Relaxed structures: P42/mnm RuO2(101) on P21/c SrNb2O6(101)

3 cells of RuO2(101) on 1 of SrNb2O6(101), with [10-1] along [010]; the film is strained by +2.6% and +0.4% in the plane and −1.1% along its normal. The learned potential PET-MAD placed the film on the substrate, for up to three pairs of terminations. DFT then relaxed up to 6 Å on each side of the interface, with the rest of the substrate held and the rest of the film rigid, and the same atoms of each slab alone.

The interface (24 Nb, 132 O, 30 Ru and 12 Sr atoms), relaxed in r2SCAN+rVV10:
198
Lattice="5.5864 0 0 0 13.4617 0 0 0 44.8" pbc="T T F"
O 3.034 0.455 6.785
O 4.657 6.915 7.207
O 0.658 4.103 7.628
O 3.691 10.935 7.725
O 1.752 8.815 7.817
Nb 2.613 1.32 8.225
Sr 2.811 5.279 8.207
O 3.663 2.916 8.284
Nb 0.166 7.807 8.292
O 0.697 1.449 8.472
Sr 5.271 12.523 8.718
Nb 5.558 3.25 9.021
Nb 2.904 9.946 8.952
O 4.668 8.914 9.295
O 0.957 6.524 9.353
O 3.136 0.128 9.543
O 1.516 11.08 9.653
O 4.479 4.789 9.959
O 1.304 3.925 10.222
O 3.954 11.172 10.45
O 2.469 8.633 10.739
O 4.81 2.101 10.838
Nb 0.229 5.597 11.13
O 0.781 13.227 11.059
Nb 2.584 12.289 11.157
Sr 0.175 9.726 11.486
O 4.845 7.161 11.579
O 2.072 6.016 11.767
Sr 3.04 3.604 11.938
Nb 5.392 0.97 12.166
Nb 2.94 7.653 12.237
O 3.576 13.447 12.255
O 1.998 11.125 12.498
O 5.401 4.557 12.606
O 1.228 2.045 12.868
O 4.015 9.247 13.193
O 1.571 8.473 13.295
O 4.359 2.213 13.62
O 0.185 13.163 13.882
O 3.589 6.595 13.99
Nb 2.64 10.111 14.224
Nb 0.193 3.32 14.285
O 2.009 4.271 14.251
Sr 2.595 0.672 14.573
O 3.548 11.686 14.752
O 0.755 10.549 14.878
Sr 5.388 8.102 15.057
Nb 2.986 5.454 15.345
O 4.802 4.503 15.379
Nb 5.433 12.124 15.406
O 0.795 2.179 15.64
O 2.978 9.072 15.748
O 1.566 6.56 16.01
O 4.364 0.301 16.335
O 1.222 12.988 16.437
O 4.021 6.729 16.762
O 2.608 4.217 17.024
O 4.791 11.11 17.132
Nb 0.153 1.165 17.366
Nb 2.6 7.836 17.427
O 0.784 8.787 17.393
Sr 0.198 5.188 17.715
O 4.831 2.741 17.894
O 2.038 1.603 18.02
Sr 2.991 12.617 18.199
Nb 2.946 3.179 18.548
O 3.577 9.018 18.521
Nb 5.394 9.97 18.487
O 1.998 6.695 18.782
O 5.401 0.127 18.89
O 1.228 11.076 19.152
O 4.015 4.817 19.477
O 1.571 4.043 19.579
O 4.359 11.245 19.904
O 0.204 8.645 20.096
O 3.552 2.176 20.297
Nb 2.636 5.623 20.522
Nb 0.167 12.386 20.615
O 1.978 13.356 20.604
Sr 2.52 9.724 20.825
O 3.483 7.237 21.079
Sr 5.405 3.517 21.246
O 0.747 6.018 21.154
Nb 5.397 7.621 21.593
O 4.824 0.156 21.68
Nb 2.952 1.076 21.727
O 0.692 11.204 21.942
O 3.169 4.579 22.003
O 1.637 2.24 22.418
O 4.302 9.297 22.474
O 1.089 8.518 22.665
O 4.098 2.316 23.185
O 2.619 13.195 23.28
O 4.849 6.596 23.404
Nb 5.56 10.085 23.661
Nb 2.991 3.719 23.915
O 1.873 5.472 23.893
Sr 0.384 0.862 24.083
Sr 2.959 7.899 24.156
O 1.913 10.353 24.167
O 4.813 11.828 24.188
Nb 2.888 11.867 24.632
Nb 0.329 5.908 24.783
O 1.711 3.137 25.083
O 4.352 4.416 25.06
O 4.702 9.291 25.095
O 0.983 7.572 25.371
O 1.694 12.874 25.65
O 0.202 1.439 26.533
O 3.249 11.065 26.491
O 3.147 6.356 26.586
O 3.071 1.721 26.687
O 0.406 5.689 26.724
O 0.378 10.555 26.81
Ru 1.52 2.627 27.216
Ru 4.447 9.629 27.226
Ru 4.239 4.995 27.273
Ru 1.575 7.243 27.307
Ru 1.571 11.791 27.327
Ru 4.357 0.649 27.394
O 2.723 8.704 27.901
O 5.427 3.586 27.995
O 2.639 4.091 27.99
O 5.507 8.111 27.98
O 5.501 12.707 28.101
O 2.675 13.066 28.151
O 1.35 1.887 29.018
O 4.16 5.817 29.025
O 4.191 10.353 29.027
O 4.147 1.411 29.131
O 1.446 6.438 29.066
O 1.402 10.891 29.098
Ru 2.517 0.526 29.833
Ru 5.333 2.786 29.788
Ru 2.51 4.981 29.777
Ru 5.316 7.244 29.764
Ru 2.543 9.491 29.758
Ru 5.327 11.738 29.809
O 3.685 3.632 30.548
O 0.883 4.144 30.535
O 3.672 8.1 30.512
O 0.882 8.631 30.528
O 3.688 12.61 30.567
O 0.892 13.113 30.57
O 5.153 6.378 31.542
O 2.369 10.343 31.549
O 2.345 1.404 31.57
O 5.159 1.903 31.569
O 2.362 5.866 31.557
O 5.151 10.862 31.561
Ru 0.718 0.517 32.311
Ru 3.511 2.76 32.31
Ru 0.718 5.004 32.311
Ru 3.511 7.247 32.31
Ru 0.718 9.491 32.311
Ru 3.511 11.734 32.31
O 1.869 3.624 33.065
O 4.677 4.145 33.061
O 1.869 8.111 33.065
O 4.677 8.632 33.061
O 1.869 12.598 33.065
O 4.677 13.119 33.061
O 0.533 1.385 34.071
O 3.324 1.889 34.066
O 0.533 5.872 34.071
O 3.324 6.376 34.066
O 0.533 10.359 34.071
O 3.324 10.863 34.066
Ru 4.494 0.544 34.839
Ru 1.699 2.736 34.837
Ru 4.494 5.031 34.839
Ru 1.699 7.223 34.837
Ru 4.494 9.519 34.839
Ru 1.699 11.71 34.837
O 0.082 3.645 35.568
O 2.872 4.12 35.568
O 0.082 8.132 35.568
O 2.872 8.607 35.568
O 0.082 12.62 35.568
O 2.872 13.095 35.568
O 4.343 1.448 36.597
O 1.549 1.829 36.596
O 4.343 5.935 36.597
O 1.549 6.316 36.596
O 4.343 10.423 36.597
O 1.549 10.803 36.596
Ru 2.678 0.386 37.318
Ru 5.472 2.889 37.313
Ru 2.678 4.873 37.318
Ru 5.472 7.376 37.313
Ru 2.678 9.36 37.318
Ru 5.472 11.863 37.313
O 3.975 3.747 38.033
O 1.182 4.024 38.035
O 3.975 8.234 38.033
O 1.182 8.511 38.035
O 3.975 12.722 38.033
O 1.182 12.998 38.035

The strained slab of P42/mnm RuO2(101) alone (60 O and 30 Ru atoms), relaxed in r2SCAN+rVV10:
90
Lattice="5.5864 0 0 0 13.4617 0 0 0 25.6" pbc="T T F"
O 0.333 1.456 7.086
O 3.127 1.745 7.086
O 0.333 5.943 7.086
O 3.127 6.232 7.086
O 0.333 10.431 7.086
O 3.127 10.719 7.086
Ru 4.418 0.618 7.806
Ru 1.625 2.583 7.806
Ru 4.418 5.105 7.806
Ru 1.625 7.07 7.806
Ru 4.418 9.592 7.806
Ru 1.625 11.557 7.806
O 5.536 3.649 8.519
O 2.742 4.04 8.519
O 5.536 8.137 8.52
O 2.741 8.527 8.519
O 5.536 12.623 8.519
O 2.742 13.014 8.519
O 4.179 1.371 9.547
O 1.385 1.83 9.547
O 4.179 5.858 9.547
O 1.385 6.317 9.547
O 4.179 10.346 9.547
O 1.385 10.804 9.547
Ru 2.566 0.459 10.274
Ru 5.359 2.742 10.274
Ru 2.566 4.946 10.274
Ru 5.359 7.23 10.274
Ru 2.566 9.434 10.274
Ru 5.359 11.717 10.274
O 3.728 3.599 11.044
O 0.935 4.089 11.044
O 3.728 8.086 11.044
O 0.934 8.577 11.044
O 3.728 12.573 11.044
O 0.935 13.064 11.044
O 2.395 1.351 12.044
O 5.188 1.851 12.045
O 2.395 5.838 12.044
O 5.188 6.338 12.045
O 2.395 10.325 12.044
O 5.188 10.825 12.045
Ru 0.756 0.478 12.803
Ru 3.549 2.721 12.801
Ru 0.756 4.965 12.803
Ru 3.549 7.208 12.801
Ru 0.756 9.452 12.803
Ru 3.549 11.695 12.801
O 1.907 3.585 13.557
O 4.715 4.106 13.553
O 1.907 8.072 13.557
O 4.715 8.593 13.553
O 1.907 12.559 13.557
O 4.715 13.08 13.553
O 0.571 1.346 14.562
O 3.362 1.85 14.557
O 0.571 5.833 14.562
O 3.362 6.337 14.557
O 0.571 10.32 14.562
O 3.362 10.825 14.557
Ru 4.532 0.505 15.33
Ru 1.738 2.697 15.328
Ru 4.532 4.992 15.33
Ru 1.738 7.184 15.328
Ru 4.532 9.48 15.33
Ru 1.738 11.671 15.328
O 0.12 3.606 16.06
O 2.91 4.081 16.06
O 0.12 8.093 16.06
O 2.91 8.569 16.06
O 0.12 12.581 16.06
O 2.91 13.056 16.06
O 4.381 1.409 17.088
O 1.587 1.79 17.088
O 4.381 5.896 17.088
O 1.587 6.277 17.088
O 4.381 10.384 17.088
O 1.587 10.764 17.088
Ru 2.717 0.347 17.809
Ru 5.51 2.85 17.805
Ru 2.717 4.834 17.809
Ru 5.51 7.337 17.805
Ru 2.717 9.321 17.809
Ru 5.51 11.824 17.805
O 4.013 3.708 18.524
O 1.22 3.985 18.526
O 4.013 8.195 18.524
O 1.22 8.472 18.526
O 4.013 12.683 18.524
O 1.22 12.959 18.526
